Relaxed structures: CoSb on amorphous HfSiO4

The learned potential PET-MAD made the oxide and the electrode by melting and quenching. DFT then relaxed the atoms toward forces of 0.1 eV/Å.

A periodic stack of oxide and electrode (Co30Hf19O76Sb30Si19), relaxed in r2SCAN:
174
Lattice="10.5 0 0 0 10.5 0 0 0 26.5495" pbc="T T T"
O 5.198 3.623 0.008
Si 3.609 3.976 0.082
O 7.196 5.205 0.13
Si 6.346 6.604 0.125
O 3.178 8.223 0.121
Si 6.814 3.629 0.203
Si 2.789 9.797 0.242
O 3.141 5.533 0.313
O 7.308 7.795 0.603
O 10.494 5.835 0.771
O 6.644 0.109 0.889
Si 10.282 10.094 0.925
O 3.915 0.125 1.039
Si 3.57 6.929 1.068
O 1.436 10.102 1.201
O 5.163 6.666 1.255
O 3.136 3.198 1.441
O 7.433 3.061 1.59
O 9.557 8.898 1.696
O 9.951 0.933 1.794
Si 5.295 0.228 1.864
Hf 7.628 8.961 2.125
O 0.302 3.106 2.292
O 2.824 7.255 2.446
Hf 0.277 5.077 2.543
O 5.535 9.322 2.7
Hf 8.807 2.39 2.778
O 5.167 1.407 2.915
Hf 1.145 1.179 3.039
Si 3.176 3.624 2.984
O 7.941 0.328 3.284
O 2.197 4.872 3.255
O 9.139 4.36 3.647
O 4.609 3.912 3.681
O 2.694 2.277 3.791
O 7.388 7.827 3.808
O 0.468 6.573 3.989
O 4.861 6.736 4.178
O 1.438 10.141 4.151
O 10.26 1.713 4.446
Hf 2.684 6.833 4.413
O 7.619 2.432 4.584
Hf 5.349 8.639 4.624
Si 7.486 0.782 4.775
Hf 4.598 1.816 4.868
O 6.003 0.247 5.155
O 3.481 8.611 5.161
Hf 5.09 5.007 5.299
Si 7.622 7.265 5.346
O 7.264 5.636 5.532
Si 0.003 6.838 5.545
Hf 8.731 4.13 5.579
O 9.128 7.673 5.705
O 3.285 5.467 5.752
O 8.547 0.328 5.894
O 3.411 0.722 5.952
Si 9.877 1.279 6.031
O 1.294 7.709 6
Hf 2.021 9.854 5.999
O 5.319 3.191 6.074
O 10.152 5.369 6.136
O 6.482 8.042 6.16
O 0.537 0.461 6.735
O 9.431 2.675 6.712
Sb 2.548 6.137 8.825
Sb 9.981 7.408 9.12
Sb 8.105 10.069 9.284
Sb 2.088 9.519 9.488
Sb 3.959 1.23 9.614
Sb 0.77 3.838 9.617
Sb 5.441 8.328 9.68
Sb 7.102 2.393 9.896
Sb 7.859 5.604 9.881
Sb 4.612 4.657 10.227
Co 10.317 9.46 10.609
Co 1.42 7.435 10.715
Co 6.109 0.172 10.8
Co 7.916 8.067 10.814
Sb 9.955 1.355 11.059
Co 10.263 5.64 11.135
Co 3.024 2.972 11.178
Co 2.186 5.199 11.201
Co 8.908 3.626 11.281
Co 5.985 6.426 11.423
Co 1.972 0.72 11.474
Co 3.875 9.546 11.48
Co 0.708 3.321 12.161
Sb 3.556 7.115 12.157
Co 8.349 10.231 12.211
Co 7.093 2.06 12.404
Sb 4.658 1.62 12.48
Sb 9.732 7.929 12.501
Co 1.568 9.062 12.505
Sb 6.28 8.843 12.658
Sb 7.139 4.468 12.926
Co 1.153 6.347 12.98
Co 9.29 2.354 13.324
Co 9.739 4.851 13.363
Sb 2.597 4.025 13.551
Co 3.223 0.027 13.682
Co 5.552 6.287 13.675
Sb 1.04 1.141 13.768
Co 4.379 8.451 14.181
Sb 7.787 0.671 14.514
Co 10.012 9.486 14.458
Co 3.256 6.203 14.585
Co 5.548 1.776 14.819
Co 4.829 4.28 14.822
Sb 1.82 8.21 14.857
Co 0.896 5.563 15.195
Co 7.19 5.299 15.289
Co 2.965 2.209 15.351
Sb 9.162 6.972 15.409
Co 9.969 1.375 15.603
Sb 9.412 3.786 15.6
Sb 4.324 10.425 15.932
Co 1.707 10.438 15.983
Sb 5.263 6.906 16.057
Sb 6.272 3.323 16.579
Sb 2.976 4.552 16.628
Sb 9.691 9.848 17.001
Sb 1.21 2.055 17.254
Sb 0.599 6.289 17.621
Sb 1.734 8.992 18.083
O 9.51 4.056 19.583
O 9.223 6.733 20.062
O 10.101 0.901 20.193
O 2.183 2.078 20.248
Hf 0.273 2.729 20.405
O 7.084 5.05 20.426
Si 8.68 5.183 20.384
O 7.693 0.321 21.163
O 3.922 3.856 21.199
Si 9.2 0.755 21.528
O 6.122 2.439 21.486
Si 2.861 2.736 21.551
Si 9.837 6.874 21.59
O 0.918 7.119 21.749
Hf 5.766 4.382 21.773
O 9.372 5.296 21.935
Si 6.51 1.006 22.045
O 9.299 2.385 22.002
O 1.425 3.518 22.084
O 5.289 10.487 22.229
O 9.026 7.942 22.472
O 9.834 10.401 22.709
O 3.178 1.768 22.835
O 4.657 5.732 22.93
O 6.565 7.512 23.005
O 1.985 9.57 22.983
O 7.038 4.291 23.331
Hf 1.987 7.524 23.36
O 7.3 1.346 23.503
Hf 3.794 10.431 23.514
O 3.992 8.142 23.638
Si 5.2 7.013 23.709
Si 7.971 7.913 23.705
Hf 8.448 3.16 23.785
Hf 1.314 3.559 24.117
O 0.41 1.83 24.348
O 1.489 5.715 24.263
Hf 0.509 10.329 24.259
O 7.714 9.299 24.498
O 9.936 4.279 24.697
O 0.622 8.084 24.714
O 8.555 6.828 24.759
O 5.136 0.226 24.991
Hf 6.974 0.403 25.317
O 5.567 6.787 25.278
O 2.437 10.398 25.346
O 2.816 3.397 25.381
Hf 10.312 6.23 25.383
O 7.51 2.615 25.647
O 9.848 10.291 25.964

A periodic stack of oxide and electrode (Co30Hf19O76Sb30Si19), relaxed in r2SCAN:
174
Lattice="10.5 0 0 0 10.5 0 0 0 26.6934" pbc="T T T"
Si 5.316 4.597 0.093
Si 10.226 5.827 0.096
Si 2.723 6.319 0.119
Hf 6.661 2.209 0.215
O 9.794 7.415 0.19
O 10.034 10.302 0.426
O 6.609 8.102 0.514
Si 5.798 9.473 0.627
O 6.351 5.614 0.708
O 2.626 7.696 0.992
O 4.952 3.391 1.12
O 2.983 5.317 1.525
Hf 3.093 9.87 1.5
O 1.028 3.067 1.623
O 9.89 5.327 1.622
Si 6.396 6.911 1.623
Hf 2.958 3.113 1.934
O 7.557 3.158 1.86
O 3.397 1.198 1.985
O 5.296 9.848 2.1
Si 10.189 10.445 2.065
O 5.045 7.243 2.421
O 9.66 1.355 2.614
Hf 9.873 3.346 2.635
O 7.641 6.89 2.59
O 9.386 9.16 2.606
O 1.253 10.156 2.585
Hf 9.519 7.238 2.716
Hf 3.081 6.705 2.994
Si 6.81 3.483 3.316
O 3.255 8.764 3.318
O 5.993 4.888 3.458
O 1.118 6.992 3.512
O 5.917 2.244 3.786
O 2.988 3.374 3.84
Hf 5.389 8.92 4.053
O 0.242 4.121 4.207
O 8.14 3.638 4.277
O 3.909 5.949 4.606
Hf 2.172 10.018 4.587
O 9.456 7.212 4.693
O 6.68 10.157 4.668
Si 5.533 5.766 4.809
O 1.808 1.345 5.046
O 6.04 7.295 4.955
Si 0.52 7.256 5.067
O 4.127 10.122 5.183
Si 2.725 2.683 5.299
Hf 5.691 1.209 5.464
O 1.144 8.661 5.57
Si 0.522 4.439 5.781
O 4.101 2.298 6.006
O 6.183 4.927 6.036
O 0.912 6.019 6.001
O 1.838 3.643 6.261
Hf 7.792 3.804 6.311
O 7.089 2.057 6.586
O 9.715 4.096 6.65
Sb 5.096 10.027 8.442
Sb 4.989 7.173 8.576
Sb 2.2 6.784 8.814
Sb 0.563 9.295 9.153
Sb 2.84 1.014 9.401
Sb 7.756 4.606 9.495
Co 3.253 8.917 9.901
Sb 4.234 4.391 9.97
Sb 7.579 8.572 10.042
Sb 0.356 2.852 10.137
Sb 6.691 1.464 10.405
Co 1.807 4.92 10.517
Co 6.188 6.214 10.517
Sb 10.076 6.154 10.568
Co 4.673 0.158 10.951
Co 0.959 0.411 10.997
Co 3.541 6.654 11.086
Co 8.562 2.886 11.183
Co 5.246 8.353 11.213
Co 9.927 8.581 11.388
Co 6.19 3.803 11.527
Sb 9.148 0.485 11.966
Co 8.145 5.269 12.014
Sb 1.998 8.635 12.082
Co 6.866 9.906 12.134
Co 7.623 7.548 12.241
Sb 4.377 2.26 12.301
Co 0.153 4.178 12.286
Co 1.403 6.264 12.395
Co 3.512 4.665 12.456
Sb 5.596 6.032 12.92
Co 7.185 1.766 13.057
Sb 1.314 2.016 13.063
Sb 4.554 9.523 13.363
Co 0.549 10.218 13.359
Sb 9.622 6.846 13.589
Sb 8.737 3.536 13.702
Co 8.764 9.177 13.674
Co 5.878 3.571 14.117
Co 6.519 8.157 14.159
Co 5.091 1.287 14.365
Co 3.124 2.879 14.466
Sb 2.009 5.247 14.484
Co 9.342 1.107 14.648
Co 7.531 5.654 14.692
Sb 7.119 0.038 15.025
Co 4.398 5.147 14.966
Co 0.476 3.407 15.065
Co 1.294 1.145 15.47
Sb 0.007 9.498 15.661
Co 7.519 3.095 15.816
Sb 4.452 7.568 15.802
Co 4.902 2.84 16.142
Sb 3.574 0.493 16.175
Sb 9.326 4.89 16.452
Sb 7.315 7.641 16.462
Sb 2.386 3.079 16.922
Sb 6.072 4.911 16.861
Sb 9.831 1.956 16.991
Sb 6.485 1.453 17.46
O 3.451 1.144 20.398
O 4.083 7.483 20.468
O 5.988 2.309 20.648
O 5.567 10.161 20.892
Si 4.95 1.148 21.008
O 8.777 1.82 21.008
O 2.691 5.117 21.239
Si 3.912 6.169 21.334
O 0.633 0.419 21.497
O 5.33 5.386 21.457
Hf 4.82 8.696 21.938
Hf 2.4 0.824 22.048
Hf 7.382 2.651 21.999
O 8.845 9.022 21.954
Hf 9.362 0.365 22.205
O 6.593 7.809 22.402
O 7.668 4.757 22.515
O 4.559 1.27 22.647
O 2.361 2.832 22.63
Si 2.148 4.414 22.605
O 2.953 9.467 22.65
Si 6.088 5.052 22.843
O 3.749 6.893 22.843
O 0.698 4.949 22.956
Si 8.042 8.113 23.016
O 7.329 0.949 23.061
O 5.66 3.508 23.148
O 8.967 6.894 23.504
O 9.197 2.893 23.626
Hf 9.409 4.998 23.714
O 3.238 4.711 23.862
O 5.001 9.246 23.994
O 5.63 5.928 24.132
Hf 4.154 2.608 24.172
O 9.7 0.418 24.285
O 2.555 0.939 24.259
Si 4.001 6.137 24.34
O 7.938 8.974 24.48
Hf 6.412 10.448 24.512
O 0.988 8.821 24.792
Hf 2.921 9.327 24.768
Si 9.55 1.929 24.906
O 3.143 7.244 25.217
O 5.36 1.455 25.28
O 0.501 2.234 25.539
Hf 9.796 9.066 25.646
Si 1.943 1.54 25.708
O 6.119 3.75 25.687
O 9.417 5.013 25.655
O 8.358 2.068 25.963
O 3.01 2.707 25.99
O 4.068 5.424 26.076
O 1.284 5.744 26.325
O 2.112 0.11 26.466
O 4.378 9.488 26.495
O 6.808 0.072 26.662

A periodic stack of oxide and electrode (Co30Hf19O76Sb30Si19), relaxed in r2SCAN:
174
Lattice="10.5 0 0 0 10.5 0 0 0 27.4637" pbc="T T T"
O 9.232 3.595 0.02
Hf 1.683 9.1 0.026
O 3.778 9.701 0.005
O 1.751 3.141 0.29
Si 8.791 8.586 0.272
O 8.367 10.167 0.399
O 5.634 7.7 0.582
O 4.252 1.646 0.736
O 1.28 0.327 0.756
Hf 7.495 4.056 0.815
Hf 0.093 4.452 1.065
O 7.202 1.973 1.33
O 2.664 7.769 1.479
Si 7.574 0.382 1.587
Hf 2.156 1.783 1.697
O 8.461 7.88 1.675
Hf 4.627 8.769 1.843
O 8.756 5.008 2.047
O 6.053 10.357 1.98
O 0.48 6.399 2.228
O 5.947 4.05 2.382
Hf 5.353 2.075 2.454
O 0.487 2.921 2.467
O 3.35 10.29 2.612
Si 1.654 7.408 2.729
O 8.487 0.3 2.932
O 3.507 2.804 2.88
Hf 9.036 6.726 3.148
O 1.124 8.93 3.144
O 4.7 7.68 3.521
O 1.726 1.104 3.836
Si 2.207 10.028 3.753
O 7.214 6.507 3.966
Hf 5.477 5.362 4.131
O 2.258 6.772 4.09
O 5.228 1.485 4.329
Hf 10.468 2.258 4.319
O 8.908 8.468 4.323
Si 8.741 10.095 4.387
O 8.662 2.922 4.556
O 10.041 5.841 4.847
Hf 3.282 2.609 4.937
O 9.96 0.434 4.998
O 3.65 4.576 4.961
O 2.775 9.541 5.144
O 6.362 4.037 5.151
O 1.341 3.325 5.348
O 7.376 10.057 5.285
Hf 3.857 7.874 5.493
Hf 7.069 7.909 5.532
Hf 1.661 5.499 5.652
Si 7.659 3.317 5.773
O 5.488 6.609 5.753
Hf 5.691 0.673 6.177
O 5.343 9.102 6.229
Si 9.382 5.739 6.402
O 3.969 1.667 6.494
O 7.125 2.028 6.58
O 2.772 6.731 6.644
O 8.507 4.386 6.657
O 8.386 7.005 6.673
O 0.303 5.605 7.152
Sb 9.46 1.087 8.829
Sb 3.156 2.973 9.104
Sb 5.532 0.546 9.308
Sb 2.557 10.222 9.322
Sb 7.211 3.513 9.593
Co 1.188 1.565 10.068
Sb 0.88 4.481 10.27
Co 7.578 1.242 10.579
Co 9.437 2.916 10.63
Co 5.025 2.617 10.733
Sb 8.446 7.766 11.369
Sb 5.319 4.952 11.524
Sb 10.008 0.556 11.642
Sb 0.915 7.595 11.678
Co 2.951 4.148 11.797
Sb 2.912 1.616 11.971
Co 0.787 2.913 12.315
Co 7.787 9.972 12.366
Sb 8.869 4.445 12.458
Sb 6.264 1.436 12.69
Sb 5.548 8.565 12.667
Co 0.944 5.308 12.765
Co 7.014 6.237 12.779
Co 9.95 9.007 13.145
Co 8.722 1.974 13.177
Co 4.585 3.021 13.378
Co 9.523 6.599 13.535
Sb 3.2 6.065 13.599
Co 4.179 0.261 13.725
Co 7.686 8.093 14.12
Sb 1.667 9.958 14.109
Co 2.232 3.83 14.177
Co 1.152 7.457 14.336
Sb 6.246 4.511 14.424
Co 3.632 8.427 14.53
Sb 0.134 2.569 14.767
Sb 8.173 10.492 14.804
Co 8.644 4.085 14.957
Co 5.493 6.868 14.989
Co 0.421 5.214 15.053
Co 5.745 9.306 15.083
Co 5.949 1.197 15.311
Co 9.778 8.733 15.54
Sb 3.704 2.308 15.628
Sb 8.765 6.326 15.925
Co 2.811 6.527 16.012
Co 3.818 10.351 16.042
Co 1.754 8.969 16.333
Sb 7.407 2.805 16.64
Co 7.163 8.108 16.582
Co 0.558 6.987 16.756
Co 4.559 8.125 16.8
Sb 4.796 5.229 16.938
Sb 0.001 0.337 16.982
Sb 1.527 4.629 17.143
Sb 5.952 10.253 17.473
Sb 9.347 8.36 18.094
Sb 2.612 0.025 18.243
Sb 2.503 7.62 18.411
Sb 6.005 7.174 18.607
O 0.384 4.734 20.311
O 8.425 3.914 20.646
O 2.875 3.351 20.743
O 8.631 6.554 20.691
O 7.343 9.397 20.656
Si 9.423 5.152 20.956
O 5.231 0.644 21.197
O 5.907 3.481 21.282
Si 1.619 4.238 21.292
O 7.704 1.501 21.369
Si 6.777 0.168 21.481
Si 7.456 3.083 21.625
Hf 4.394 2.403 21.73
Hf 7.644 7.838 21.897
O 2.17 5.61 21.97
O 0.954 3.299 22.461
O 9.708 5.192 22.533
O 5.997 7.143 22.746
O 1.907 8.161 22.727
O 7.003 9.992 23.003
O 7.747 3.45 23.184
Si 2.088 6.63 23.211
O 1.895 1.096 23.427
O 8.97 7.57 23.353
O 5.448 1.887 23.542
O 3.378 3.239 23.46
Si 1.815 2.689 23.667
Si 9.664 6.167 23.8
Hf 2.366 9.715 23.831
O 3.576 6.495 23.938
O 4.283 9.558 23.946
Si 5.202 6.544 24.021
O 5.812 4.972 24.143
O 0.769 6.306 24.18
Hf 5.762 0.149 24.43
Si 7.369 4.3 24.502
O 8.564 5.373 24.794
O 1.33 3.222 25.114
Hf 4.741 3.208 25.059
O 5.648 7.226 25.419
O 1.78 9.265 25.56
O 4.006 1.381 25.669
O 6.753 3.319 25.664
O 3.504 4.291 26.129
O 5.998 0.161 26.433
Si 1.925 4.06 26.397
O 7.856 7.921 26.582
Si 6.481 7.083 26.823
O 1.031 5.29 26.929
Si 4.523 0.556 26.997
O 6.792 5.547 27.209
O 10.349 8.424 27.423
